Relaxed structures from a DFT study of one Ru atom on free-standing monolayer 1H-MoS2 with O in place of one S of the upper face

They can include metastable forms and reference structures, such as a clean host or a free molecule. Learned potentials proposed many of the starting structures, and made any amorphous part.

A slab (Mo27ORuS53), relaxed in r2SCAN+rVV10:
82
Lattice="14.2758 8.2421 0 -14.2758 8.2421 0 0 0 17" pbc="T T F"
S -0.001 16.463 6.364
S -1.599 2.745 6.46
S 1.597 2.745 6.459
S -6.348 5.496 6.502
S -3.177 5.495 6.496
S -0.001 5.503 6.483
S 3.175 5.495 6.496
S 6.346 5.496 6.502
S -7.938 8.248 6.503
S -4.762 8.245 6.507
S -1.588 8.246 6.506
S 1.586 8.246 6.506
S 4.759 8.245 6.507
S 7.936 8.249 6.504
S -11.105 8.254 6.474
S 11.103 8.254 6.475
S -9.512 10.99 6.496
S -6.34 10.992 6.507
S -3.163 10.996 6.511
S -0.001 10.982 6.508
S 3.161 10.996 6.512
S 6.338 10.992 6.507
S 9.51 10.99 6.497
S -4.757 13.735 6.496
S -1.558 13.742 6.513
S 1.556 13.741 6.513
S 4.754 13.735 6.496
Mo -1.543 0.901 7.981
Mo 1.54 0.901 7.981
Mo -3.168 3.654 8.044
Mo -0.001 3.651 8.017
Mo 3.166 3.654 8.043
Mo -11.109 6.428 8.045
Mo 11.107 6.428 8.045
Mo -0.001 14.727 8.029
Mo -6.346 3.665 8.059
Mo 6.344 3.665 8.059
Mo -7.936 6.414 8.055
Mo -4.76 6.408 8.058
Mo -1.587 6.404 8.051
Mo 1.585 6.404 8.051
Mo 4.757 6.408 8.058
Mo 7.934 6.414 8.055
Mo -9.534 9.163 8.054
Mo -6.35 9.16 8.062
Mo -3.174 9.158 8.063
Mo -0.001 9.153 8.069
Mo 3.172 9.158 8.064
Mo 6.348 9.16 8.063
Mo 9.532 9.163 8.055
Mo -4.754 11.911 8.064
Mo -1.564 11.898 8.068
Mo 1.561 11.898 8.068
Mo 4.752 11.911 8.065
O -0.001 0.053 9.097
S -4.749 2.748 9.609
S -1.558 2.704 9.573
S 1.556 2.704 9.573
S 4.747 2.748 9.609
S -9.524 5.509 9.609
S -6.349 5.497 9.614
S -3.168 5.481 9.607
S -0.001 5.471 9.594
S 3.166 5.481 9.607
S 6.346 5.497 9.613
S 9.521 5.508 9.609
S -7.948 8.246 9.613
S -4.763 8.24 9.617
S -1.59 8.23 9.617
S 1.587 8.23 9.617
S 4.76 8.239 9.617
S 7.946 8.246 9.613
S -11.176 8.258 9.587
S 11.173 8.258 9.588
S -6.345 10.993 9.617
S -3.168 10.991 9.62
S -0.001 10.984 9.637
S 3.166 10.991 9.62
S 6.343 10.993 9.618
S -1.642 13.748 9.687
S 1.637 13.75 9.685
Ru -0.003 14.945 10.636

A slab (Mo27ORuS53), relaxed in r2SCAN+rVV10:
82
Lattice="14.2758 8.2421 0 -14.2758 8.2421 0 0 0 17" pbc="T T F"
S -0.001 16.478 6.535
S -9.521 5.501 6.609
S -6.351 5.498 6.625
S -3.173 5.489 6.643
S 3.171 5.489 6.644
S 6.349 5.498 6.625
S 9.519 5.502 6.609
S -4.768 8.238 6.623
S -1.589 8.221 6.628
S 1.587 8.222 6.628
S 4.766 8.238 6.624
S -11.13 8.275 6.638
S -7.951 8.252 6.631
S 7.949 8.252 6.632
S 11.127 8.276 6.638
S -9.513 10.984 6.636
S -6.346 10.989 6.618
S -3.178 10.975 6.605
S -0.001 10.964 6.599
S 3.176 10.975 6.605
S 6.343 10.988 6.619
S 9.51 10.984 6.636
S -1.595 13.709 6.567
S 1.593 13.709 6.567
S -1.572 2.73 6.715
S 1.569 2.729 6.716
S -0.001 5.46 6.682
Mo -1.585 11.897 8.149
Mo 1.583 11.896 8.149
Mo -0.001 14.628 8.08
Mo -3.204 3.665 8.199
Mo 3.2 3.665 8.199
Mo -7.943 6.414 8.177
Mo -4.769 6.414 8.185
Mo -1.592 6.412 8.208
Mo 1.59 6.412 8.208
Mo 4.766 6.414 8.186
Mo 7.941 6.415 8.178
Mo -12.77 9.104 8.212
Mo 12.77 9.106 8.21
Mo -9.527 9.163 8.201
Mo -6.352 9.16 8.18
Mo -3.176 9.156 8.174
Mo -0.001 9.151 8.174
Mo 3.174 9.156 8.175
Mo 6.35 9.159 8.181
Mo 9.524 9.164 8.202
Mo -7.92 11.907 8.182
Mo -4.752 11.907 8.166
Mo 4.749 11.907 8.166
Mo 7.918 11.907 8.182
Mo -3.154 14.651 8.154
Mo 3.153 14.651 8.154
Mo -0.003 3.671 8.284
O -0.001 16.312 9.244
S -6.362 5.499 9.737
S 6.36 5.498 9.738
S -11.149 8.217 9.744
S -7.938 8.239 9.744
S -4.765 8.249 9.736
S 4.762 8.248 9.736
S 7.936 8.239 9.745
S 11.149 8.218 9.743
S -1.591 8.257 9.742
S 1.589 8.257 9.743
S -6.33 10.995 9.732
S -3.165 10.995 9.72
S -0.001 10.992 9.713
S 3.162 10.995 9.72
S 6.328 10.995 9.733
S -4.737 13.74 9.72
S -1.557 13.745 9.688
S 1.554 13.745 9.688
S 4.735 13.74 9.72
S -3.196 5.508 9.755
S -0.001 5.533 9.788
S 3.193 5.508 9.755
S -9.489 10.993 9.752
S 9.485 10.993 9.753
S -1.675 2.846 9.903
S 1.672 2.837 9.901
Ru -0.008 1.478 10.465

A slab (Mo27ORuS53), relaxed in r2SCAN+rVV10:
82
Lattice="14.2758 8.2421 0 -14.2758 8.2421 0 0 0 17" pbc="T T F"
S 14.272 8.24 6.261
S -1.599 2.729 6.402
S 1.597 2.738 6.386
S 4.771 2.755 6.422
S -9.516 5.493 6.407
S -6.345 5.496 6.425
S -3.175 5.483 6.428
S -0.001 5.498 6.407
S 3.176 5.491 6.422
S 6.355 5.499 6.446
S -7.933 8.248 6.422
S -4.757 8.243 6.439
S -1.593 8.242 6.433
S 1.586 8.243 6.426
S 4.76 8.244 6.438
S 7.931 8.242 6.446
S -11.106 8.257 6.387
S -6.336 10.997 6.446
S -3.173 10.99 6.447
S -0.009 10.99 6.433
S 3.16 10.994 6.428
S 6.341 10.985 6.432
S 9.512 10.984 6.432
S 1.562 13.736 6.403
S 9.546 5.511 6.493
S 11.104 8.224 6.458
S -1.603 13.748 6.461
Mo -1.497 0.881 7.925
Mo 1.528 0.883 7.903
Mo 0.004 3.649 7.944
Mo -11.114 6.422 7.945
Mo 0.013 14.749 7.927
Mo -3.166 3.646 7.982
Mo 3.167 3.648 7.968
Mo -6.35 3.669 7.985
Mo 6.344 3.663 7.998
Mo -7.94 6.414 7.974
Mo -4.759 6.404 7.987
Mo -1.585 6.399 7.979
Mo 1.584 6.402 7.974
Mo 4.751 6.407 7.99
Mo 7.925 6.43 8.016
Mo 11.124 6.424 8.034
Mo -9.534 9.162 7.968
Mo -6.352 9.154 7.99
Mo -3.171 9.154 8.001
Mo 0.001 9.152 7.985
Mo 3.166 9.162 7.987
Mo 6.342 9.162 8.001
Mo 9.505 9.162 7.998
Mo -4.744 11.891 8.016
Mo -1.589 11.894 7.999
Mo 1.573 11.92 7.982
Mo 4.749 11.913 7.978
O 0.02 0.013 9.001
S -1.541 2.705 9.508
S 1.56 2.688 9.497
S 4.742 2.738 9.535
S -4.761 2.76 9.543
S -9.539 5.511 9.521
S -6.356 5.5 9.538
S -3.165 5.478 9.538
S 0.003 5.468 9.521
S 3.158 5.475 9.534
S -11.169 8.249 9.497
S -7.956 8.241 9.534
S -4.764 8.232 9.548
S -1.58 8.226 9.543
S 1.585 8.231 9.538
S 4.747 8.243 9.547
S 0.009 10.982 9.544
S 3.161 11.005 9.538
S 6.333 11.003 9.543
S 1.572 13.799 9.508
S 6.325 5.496 9.555
S 7.932 8.256 9.569
S 11.173 8.358 9.599
S -6.354 10.973 9.556
S -3.16 10.984 9.57
S -1.448 13.74 9.608
S 9.433 5.447 9.668
Ru 11.138 6.433 10.739

A slab (Mo27ORuS53), relaxed in r2SCAN+rVV10:
82
Lattice="14.2758 8.2421 0 -14.2758 8.2421 0 0 0 17" pbc="T T F"
S -0.001 16.466 6.261
S -6.344 5.477 6.432
S -3.173 5.472 6.445
S 3.171 5.472 6.446
S 6.342 5.477 6.432
S -11.115 8.239 6.402
S -7.942 8.227 6.428
S -4.761 8.217 6.438
S -1.585 8.207 6.444
S 1.583 8.207 6.445
S 4.758 8.217 6.438
S 7.939 8.227 6.428
S 11.113 8.239 6.402
S -9.522 10.973 6.432
S -6.346 10.966 6.425
S -3.168 10.965 6.421
S -0.001 10.952 6.421
S 3.166 10.965 6.421
S 6.343 10.965 6.425
S 9.52 10.973 6.432
S -4.763 13.714 6.407
S -1.573 13.709 6.386
S 1.571 13.709 6.386
S 4.76 13.714 6.407
S -1.57 2.732 6.458
S 1.568 2.732 6.458
S -0.001 5.437 6.492
Mo -12.767 9.075 7.927
Mo 12.765 9.075 7.927
Mo -3.159 14.632 7.945
Mo 3.156 14.632 7.944
Mo -0.001 14.697 7.902
Mo -3.182 3.648 7.998
Mo -0.001 3.615 8.032
Mo 3.18 3.648 7.998
Mo -7.943 6.392 7.978
Mo -4.764 6.388 8
Mo -1.607 6.382 8.014
Mo 1.605 6.382 8.014
Mo 4.762 6.388 8
Mo 7.941 6.392 7.978
Mo -9.537 9.138 7.982
Mo -6.352 9.138 7.986
Mo -3.174 9.143 7.989
Mo -0.001 9.135 7.997
Mo 3.172 9.143 7.989
Mo 6.35 9.138 7.986
Mo 9.535 9.138 7.982
Mo -7.925 11.884 7.985
Mo -4.753 11.888 7.973
Mo -1.576 11.894 7.968
Mo 1.574 11.894 7.968
Mo 4.751 11.888 7.974
Mo 7.923 11.884 7.985
O -0.001 16.436 9.001
S -6.363 5.474 9.543
S 6.361 5.474 9.543
S -11.165 8.201 9.508
S -7.951 8.221 9.537
S -4.766 8.228 9.546
S 4.764 8.228 9.546
S 7.948 8.221 9.538
S 11.163 8.201 9.508
S -9.507 10.963 9.543
S -6.336 10.973 9.538
S -3.163 10.988 9.533
S -0.001 10.985 9.534
S 3.161 10.988 9.533
S 6.334 10.973 9.538
S 9.505 10.963 9.543
S -4.735 13.724 9.521
S 4.732 13.724 9.521
S -1.549 13.766 9.497
S 1.546 13.766 9.497
S -1.65 2.607 9.6
S 1.648 2.607 9.601
S -3.184 5.464 9.568
S 3.182 5.464 9.568
S -1.598 8.235 9.554
S 1.595 8.235 9.554
S -0.001 5.572 9.67
Ru -0.001 3.604 10.739

A slab (Mo27ORuS53), relaxed in r2SCAN+rVV10:
82
Lattice="14.2758 8.2421 0 -14.2758 8.2421 0 0 0 17" pbc="T T F"
Ru -1.621 0.935 6.279
S -14.155 8.171 7.255
S -1.597 2.855 7.442
S 11.004 8.197 7.443
S 1.613 2.747 7.524
S -11.086 8.256 7.548
S -1.573 13.712 7.524
S 1.582 13.713 7.548
S -4.782 2.76 7.563
S -9.514 5.492 7.584
S -6.353 5.505 7.602
S -3.189 5.509 7.589
S 0.011 5.519 7.573
S 3.178 5.5 7.595
S 6.34 5.495 7.601
S -7.931 8.246 7.602
S -4.764 8.246 7.611
S -1.59 8.245 7.601
S 1.589 8.247 7.605
S 4.752 8.244 7.611
S 7.91 8.248 7.588
S -9.504 10.993 7.589
S -6.347 10.983 7.606
S -3.174 10.981 7.595
S 0.003 10.975 7.589
S 3.168 10.987 7.602
S 6.332 10.99 7.602
S -4.775 13.714 7.573
Mo -1.522 0.878 8.971
Mo 1.525 0.894 9.032
Mo -0.013 14.715 9.032
Mo -3.19 3.646 9.115
Mo 0.024 3.644 9.083
Mo 3.169 3.648 9.129
Mo -6.351 3.666 9.147
Mo -11.124 6.422 9.107
Mo -1.586 6.401 9.141
Mo 7.938 6.414 9.141
Mo -9.533 9.162 9.142
Mo 9.523 9.18 9.115
Mo -1.576 11.914 9.129
Mo 1.574 11.916 9.142
Mo -3.145 14.641 9.083
Mo 6.345 3.664 9.158
Mo -7.944 6.415 9.155
Mo -4.763 6.411 9.161
Mo 1.587 6.407 9.151
Mo 4.757 6.408 9.162
Mo -6.352 9.158 9.167
Mo -3.172 9.159 9.162
Mo -0.001 9.157 9.158
Mo 3.168 9.163 9.167
Mo 6.342 9.16 9.161
Mo -4.756 11.906 9.151
Mo 4.748 11.913 9.155
O -0.033 0.018 10.055
S -1.551 2.644 10.59
S 1.549 2.678 10.644
S 11.21 8.262 10.59
S -1.546 13.803 10.644
S -4.746 2.739 10.688
S 4.741 2.743 10.703
S -9.554 5.515 10.696
S -6.354 5.493 10.712
S -3.163 5.465 10.696
S -0.004 5.453 10.681
S 3.163 5.471 10.705
S 6.356 5.5 10.711
S 9.551 5.518 10.681
S -7.958 8.245 10.713
S -4.759 8.241 10.721
S -1.586 8.229 10.711
S 1.581 8.235 10.717
S 4.758 8.242 10.721
S 7.961 8.248 10.696
S -11.192 8.251 10.653
S -6.342 10.996 10.717
S -3.157 11.009 10.705
S -0.006 11.006 10.703
S 3.156 11.01 10.713
S 6.341 10.997 10.712
S 1.533 13.808 10.653

A slab (Mo27ORuS53), relaxed in r2SCAN+rVV10:
82
Lattice="14.2758 8.2421 0 -14.2758 8.2421 0 0 0 17" pbc="T T F"
Ru -0.001 1.857 6.385
S -0.001 16.25 7.085
S -1.769 2.837 7.27
S 1.767 2.837 7.271
S -0.001 5.546 7.411
S -11.067 8.232 7.377
S 11.065 8.232 7.377
S -1.58 13.682 7.432
S 1.578 13.682 7.432
S -6.356 5.501 7.495
S -3.212 5.525 7.469
S 3.21 5.524 7.469
S 6.354 5.501 7.495
S -7.919 8.243 7.479
S 7.917 8.243 7.479
S -4.767 8.251 7.504
S -1.596 8.257 7.484
S 1.593 8.257 7.484
S 4.764 8.251 7.503
S -9.467 11.006 7.463
S -6.335 10.989 7.498
S -3.173 10.98 7.494
S -0.001 10.97 7.484
S 3.171 10.98 7.494
S 6.332 10.989 7.498
S 9.465 11.006 7.463
S -4.772 13.721 7.464
S 4.77 13.721 7.464
Mo -1.523 0.887 8.798
Mo 1.521 0.887 8.798
Mo -0.001 3.641 8.859
Mo -0.001 14.692 8.932
Mo -3.206 3.669 9.007
Mo 3.204 3.67 9.007
Mo -7.947 6.416 9.039
Mo -1.594 6.406 9.009
Mo 1.592 6.406 9.009
Mo 7.945 6.416 9.039
Mo -9.533 9.164 8.998
Mo -0.001 9.151 9.046
Mo 9.531 9.164 8.998
Mo -7.918 11.909 9.049
Mo -4.749 11.91 9.048
Mo -1.578 11.902 9.035
Mo 1.575 11.902 9.035
Mo 4.747 11.91 9.048
Mo 7.916 11.909 9.049
Mo -3.153 14.653 8.97
Mo 3.151 14.653 8.97
Mo -4.77 6.417 9.053
Mo 4.768 6.417 9.053
Mo -6.352 9.162 9.056
Mo -3.174 9.159 9.057
Mo 3.172 9.159 9.057
Mo 6.35 9.162 9.056
O -0.001 0.025 9.879
S -1.531 2.663 10.418
S 1.528 2.663 10.418
S -0.001 5.412 10.503
S -11.232 8.27 10.468
S 11.23 8.27 10.468
S -1.55 13.8 10.54
S 1.548 13.8 10.54
S -9.564 5.524 10.576
S -6.362 5.501 10.607
S -3.161 5.48 10.583
S 3.158 5.48 10.583
S 6.36 5.501 10.606
S 9.562 5.524 10.576
S -4.766 8.244 10.615
S -1.583 8.216 10.595
S 1.581 8.216 10.595
S 4.764 8.244 10.615
S -7.975 8.251 10.589
S 7.973 8.251 10.589
S -9.53 10.974 10.579
S -6.338 10.998 10.612
S -3.159 11.002 10.608
S -0.001 10.991 10.601
S 3.157 11.002 10.608
S 6.335 10.997 10.612
S 9.528 10.974 10.579

A slab (Mo27ORuS53), relaxed in r2SCAN+rVV10:
82
Lattice="14.2758 8.2421 0 -14.2758 8.2421 0 0 0 17" pbc="T T F"
S 0.046 0.027 6.414
S -1.6 2.73 6.492
S -9.506 5.495 6.516
S -6.362 5.51 6.526
S -3.185 5.497 6.507
S 0.005 5.504 6.515
S 6.34 5.501 6.539
S 9.524 5.499 6.501
S -1.595 8.245 6.507
S 1.59 8.221 6.525
S 4.757 8.221 6.532
S 7.939 8.246 6.507
S -4.779 8.252 6.532
S 11.125 8.261 6.487
S -6.342 10.982 6.539
S -3.165 10.996 6.508
S -0.003 10.979 6.497
S 3.168 10.978 6.507
S 6.343 10.982 6.508
S 9.506 10.993 6.497
S -1.559 13.748 6.487
S 1.565 13.735 6.492
S 1.623 2.723 6.622
S 4.738 2.736 6.649
S 3.175 5.443 6.601
S -11.107 8.286 6.622
S -7.975 8.272 6.601
Mo -1.528 0.882 8.022
Mo 11.126 6.424 8.04
Mo 0 14.721 8.022
Mo 1.509 0.871 8.136
Mo -3.184 3.652 8.054
Mo -0.047 3.67 8.059
Mo 6.386 3.687 8.104
Mo -7.939 6.403 8.103
Mo -4.763 6.41 8.077
Mo -1.598 6.414 8.064
Mo 1.576 6.408 8.102
Mo 4.765 6.413 8.113
Mo 7.951 6.424 8.07
Mo -6.34 9.164 8.114
Mo -3.171 9.166 8.071
Mo -0.004 9.156 8.065
Mo 3.17 9.155 8.077
Mo 6.352 9.156 8.07
Mo 9.536 9.164 8.054
Mo -4.737 11.917 8.071
Mo -1.571 11.92 8.055
Mo 1.571 11.901 8.054
Mo 4.755 11.894 8.064
Mo 7.927 11.904 8.065
Mo 3.155 14.61 8.06
Mo 3.17 3.646 8.211
Mo -9.535 9.165 8.211
O 14.25 8.228 9.133
S -1.611 2.701 9.605
S -6.339 5.481 9.638
S -3.175 5.481 9.62
S -0.041 5.502 9.631
S 9.553 5.516 9.614
S -4.74 8.239 9.643
S -1.591 8.245 9.622
S 11.161 8.246 9.599
S 1.577 8.254 9.637
S 4.764 8.261 9.642
S 7.959 8.255 9.621
S -3.148 11.008 9.621
S -0.004 10.992 9.616
S 3.159 10.994 9.62
S 6.345 10.985 9.622
S 9.517 10.985 9.615
S 1.533 13.739 9.605
S 4.745 13.698 9.632
S -1.555 13.786 9.599
S 3.163 5.526 9.693
S 6.388 5.531 9.653
S -7.91 8.219 9.693
S -6.292 11.01 9.653
S 1.355 2.795 9.778
S 4.919 2.841 9.814
S -11.179 8.02 9.779
Ru 3.124 1.805 10.586

A slab (Mo27ORuS53), relaxed in r2SCAN+rVV10:
82
Lattice="14.2758 8.2421 0 -14.2758 8.2421 0 0 0 17" pbc="T T F"
S 14.223 8.21 5.858
S 3.175 5.556 6.042
S -1.592 13.698 6.048
S 1.627 2.718 6.095
S -4.73 2.764 6.142
S -1.528 2.76 6.122
S 0.013 5.431 6.146
S -9.501 5.494 6.121
S 6.366 5.488 6.105
S -11.1 8.23 6.055
S -1.585 8.206 6.147
S 1.585 8.242 6.117
S 4.779 8.272 6.105
S 7.951 8.254 6.115
S 11.103 8.259 6.072
S -9.481 10.99 6.081
S -6.337 10.974 6.136
S -3.173 10.958 6.126
S 0.002 10.964 6.105
S 3.187 10.993 6.112
S 6.369 11.007 6.136
S -4.758 13.718 6.096
S 1.595 13.713 6.056
S -6.335 5.505 6.162
S -3.156 5.477 6.165
S -4.764 8.226 6.164
S -7.955 8.254 6.164
Mo -12.793 9.035 7.516
Mo -0.011 14.694 7.536
Mo 3.228 3.723 7.578
Mo 4.773 6.428 7.639
Mo 12.767 9.105 7.572
Mo 1.581 11.909 7.649
Mo -3.152 14.651 7.62
Mo 3.152 14.657 7.635
Mo -3.125 3.635 7.703
Mo 0.101 3.587 7.698
Mo -6.325 3.666 7.705
Mo -7.946 6.416 7.707
Mo -4.747 6.399 7.723
Mo -1.56 6.375 7.709
Mo 1.6 6.398 7.661
Mo 7.951 6.413 7.66
Mo -3.165 9.143 7.704
Mo 0.005 9.148 7.68
Mo -9.586 9.187 7.683
Mo -6.356 9.16 7.712
Mo 3.181 9.164 7.666
Mo 6.364 9.166 7.676
Mo 9.549 9.159 7.67
Mo -7.926 11.907 7.674
Mo -4.748 11.901 7.679
Mo -1.576 11.903 7.653
Mo 4.761 11.912 7.683
O -0.006 16.435 8.609
S -1.476 2.636 9.21
S 0.06 5.429 9.238
S 3.192 5.501 9.187
S 6.354 5.511 9.211
S 1.599 8.232 9.224
S 4.77 8.243 9.218
S 7.961 8.24 9.225
S 11.193 8.232 9.179
S -11.265 8.298 9.228
S -7.988 8.264 9.249
S -6.345 11.005 9.247
S -3.15 11.001 9.235
S 0.006 10.999 9.218
S 3.16 10.999 9.223
S 6.35 10.989 9.244
S -4.723 13.753 9.208
S -1.54 13.786 9.163
S 1.53 13.785 9.163
S 4.717 13.752 9.233
S -4.721 2.727 9.251
S 4.671 2.774 9.252
S -6.351 5.495 9.268
S -3.141 5.461 9.271
S -4.758 8.242 9.269
S -1.564 8.224 9.254
Ru 2.172 2.342 9.509
S 1.048 2.981 11.142

A slab (Mo27ORuS53, net moment 2 μB), relaxed in r2SCAN+rVV10:
82
Lattice="14.2758 8.2421 0 -14.2758 8.2421 0 0 0 17" pbc="T T F"
S 14.112 8.148 6.56
S 11.049 8.243 6.798
S -1.613 13.69 6.798
S -4.754 2.744 6.852
S -1.559 2.78 6.876
S -9.497 5.495 6.932
S -6.34 5.498 6.89
S -3.173 5.49 6.873
S 0.01 5.513 6.932
S 9.466 5.466 6.863
S -4.775 8.246 6.903
S 1.591 8.246 6.891
S 4.753 8.227 6.903
S 7.911 8.211 6.865
S -1.592 8.261 6.861
S -3.21 10.989 6.865
S -0.001 10.996 6.852
S 3.168 10.992 6.873
S 6.358 10.976 6.861
S 1.627 13.745 6.876
S 6.303 5.437 6.966
S 3.171 5.47 7.01
S -7.954 8.255 7.009
S -6.416 10.984 6.966
S 1.601 2.812 7.074
S -11.041 8.223 7.074
S 4.664 2.694 7.193
Mo 1.33 0.769 8.298
Mo 12.684 9.102 8.305
Mo -0.051 14.677 8.305
Mo -3.171 3.641 8.422
Mo -4.743 6.396 8.444
Mo -1.608 6.448 8.432
Mo 11.09 6.403 8.363
Mo 9.511 9.146 8.398
Mo -3.169 9.171 8.43
Mo -0.007 9.183 8.422
Mo 3.167 9.18 8.445
Mo 6.357 9.156 8.43
Mo -1.6 11.907 8.399
Mo 1.568 11.919 8.422
Mo 4.779 11.869 8.431
Mo 7.948 11.888 8.422
Mo -0.04 3.729 8.537
Mo -7.881 6.379 8.5
Mo 4.765 6.444 8.512
Mo 7.924 6.403 8.454
Mo 1.583 6.471 8.501
Mo -6.313 9.147 8.512
Mo -4.769 11.904 8.454
Mo 3.209 14.586 8.536
Mo 6.335 3.658 8.588
Mo 3.119 3.819 8.755
Mo -9.409 9.035 8.754
O 14.142 8.166 9.366
S 11.138 8.226 9.916
S -1.584 13.776 9.916
Ru 2.444 1.412 10.011
S -1.605 2.649 9.968
S -6.288 5.439 10.015
S -3.164 5.47 9.988
S 9.547 5.513 9.979
S -0.076 5.621 10.031
S -4.694 8.222 10.015
S 7.952 8.247 9.985
S -1.591 8.279 9.985
S 1.566 8.321 10.015
S 4.773 8.309 10.016
S -3.158 11.006 9.985
S -0.021 11.015 9.971
S 3.155 11.01 9.988
S 6.374 10.968 9.985
S 9.528 10.959 9.971
S 4.83 13.609 10.031
S 1.491 13.771 9.968
S 6.371 5.539 10.074
S 3.191 5.717 10.147
S -7.73 8.148 10.147
S -6.294 10.991 10.074
S 4.783 2.762 10.229
S 1.449 3.356 10.44
S -10.646 7.82 10.439

A slab (Mo27ORuS53, net moment 2 μB), relaxed in r2SCAN+rVV10:
82
Lattice="14.2758 8.2421 0 -14.2758 8.2421 0 0 0 17" pbc="T T F"
S -1.894 13.525 6.85
S -0.253 16.241 6.774
S -1.514 2.697 7.029
S -4.713 2.76 7.049
S 1.711 3.04 6.978
S -9.366 5.465 6.989
S 9.369 5.454 7.002
S 3.212 5.74 7.01
S -10.941 8.23 6.995
S -7.846 8.238 7.044
S 11.014 8.222 6.99
S 1.59 8.343 7.048
S 7.908 8.274 7.036
S -3.26 10.896 7.028
S -0.018 11.009 7.025
S 3.169 11.075 7.046
S 1.548 13.847 7.038
S 4.78 2.837 7.092
S -6.27 5.491 7.062
S -3.115 5.469 7.062
S 6.305 5.549 7.051
S 0.033 5.559 7.061
S -4.737 8.198 7.061
S -1.576 8.246 7.052
S 4.771 8.367 7.052
S -6.377 10.97 7.05
S 6.394 11.024 7.055
Mo -0.478 14.43 8.43
Mo 10.963 6.335 8.524
Mo -12.919 7.779 8.476
Mo 12.675 9.038 8.495
Ru 2.305 1.565 8.581
Mo -3.092 3.622 8.601
Mo -6.288 3.674 8.618
Mo 0.072 3.7 8.587
Mo 6.358 3.714 8.615
Mo 3.219 4.008 8.61
Mo -10.85 6.33 8.581
Mo -7.851 6.407 8.621
Mo -4.7 6.381 8.627
Mo -1.555 6.428 8.615
Mo 7.881 6.441 8.595
Mo 1.617 6.537 8.613
Mo 4.769 6.556 8.617
Mo -9.381 9.147 8.615
Mo -6.306 9.142 8.622
Mo -3.18 9.119 8.614
Mo -0.009 9.21 8.603
Mo 6.369 9.218 8.614
Mo 9.509 9.158 8.584
Mo 3.173 9.263 8.612
Mo -1.692 11.842 8.561
Mo -4.811 11.879 8.591
Mo 4.803 11.939 8.61
Mo 1.548 11.972 8.574
O -0.305 16.157 9.579
S 1.477 13.929 10.015
S -1.473 2.605 10.098
S 4.778 2.839 10.142
S 9.432 5.482 10.139
S 11.105 8.19 10.084
S -0.028 11.053 10.134
S -4.693 2.732 10.157
S 1.695 3.01 10.2
S -3.102 5.448 10.171
S -9.406 5.475 10.226
S -6.275 5.484 10.187
S 0.035 5.534 10.151
S 6.327 5.556 10.169
S 3.208 5.733 10.221
S -10.993 8.234 10.168
S -7.856 8.242 10.2
S -4.729 8.208 10.186
S -1.567 8.256 10.173
S 7.94 8.268 10.162
S 1.583 8.351 10.173
S 4.771 8.371 10.18
S -3.23 10.944 10.156
S -6.356 10.991 10.172
S 6.389 11.024 10.176
S 3.141 11.099 10.152
S -1.81 13.64 10.159

A slab (Mo27ORuS53, net moment 2 μB), relaxed in r2SCAN+rVV10:
82
Lattice="14.2758 8.2421 0 -14.2758 8.2421 0 0 0 17" pbc="T T F"
S 1.6 3.157 6.528
S -1.602 2.708 6.84
S -0.021 5.618 6.832
S 3.199 5.625 6.837
S -4.75 2.758 6.878
S -6.33 5.497 6.908
S -3.158 5.505 6.872
S 6.326 5.514 6.864
S 9.485 5.49 6.861
S -7.938 8.23 6.95
S -4.752 8.242 6.885
S 11.102 8.243 6.876
S -1.572 8.304 6.894
S 1.591 8.34 6.907
S 4.746 8.317 6.904
S 7.921 8.258 6.872
S -9.503 10.948 6.879
S -6.36 10.99 6.875
S -3.179 10.996 6.896
S 6.347 11.014 6.924
S -1.621 13.707 6.871
S -0.007 16.433 6.893
S -9.5 5.497 6.983
S -11.038 8.159 7.028
S 0.036 11.064 6.97
S 3.143 11.074 6.99
S 1.599 13.836 7.119
Ru 1.606 1.284 7.955
Mo 0.018 3.725 8.302
Mo 3.157 3.746 8.321
Mo -3.14 3.66 8.419
Mo 6.327 3.681 8.423
Mo -4.73 6.408 8.445
Mo 7.912 6.418 8.421
Mo 11.058 6.388 8.432
Mo -1.586 6.452 8.426
Mo 1.588 6.476 8.41
Mo 4.763 6.463 8.43
Mo 12.697 9.105 8.434
Mo -6.323 9.167 8.447
Mo -3.177 9.168 8.448
Mo 9.515 9.162 8.427
Mo -4.785 11.911 8.434
Mo -6.31 3.665 8.461
Mo -7.875 6.385 8.511
Mo -9.497 9.148 8.535
Mo -0.001 9.202 8.484
Mo 3.171 9.207 8.495
Mo 6.359 9.172 8.456
Mo -1.625 11.911 8.483
Mo 4.794 11.903 8.527
Mo 1.574 11.969 8.58
Mo -0.232 14.623 8.563
Mo -10.926 6.371 8.703
Mo -12.812 8.154 9.662
S 1.579 2.724 9.784
O 13.817 7.988 9.813
S -1.507 2.727 9.929
S 0.009 5.501 9.934
S 3.164 5.523 9.945
S -4.709 2.743 9.991
S 4.707 2.812 9.965
S -6.264 5.481 10.034
S -3.134 5.486 9.987
S 6.33 5.511 9.982
S 9.467 5.498 9.988
S -4.741 8.24 10.003
S 7.943 8.237 9.991
S 11.076 8.242 9.974
S -7.833 8.255 10.031
S -1.594 8.257 10.011
S 1.581 8.258 10.025
S 4.772 8.262 10.018
S -6.369 11.01 9.991
S -3.223 10.981 10.01
S 6.408 10.965 10.038
S -0.04 11.01 10.071
S 3.182 11.009 10.092
S -1.753 13.683 10.091
S -9.339 5.396 10.155
S 1.515 13.861 10.175
S -10.636 8.048 10.472
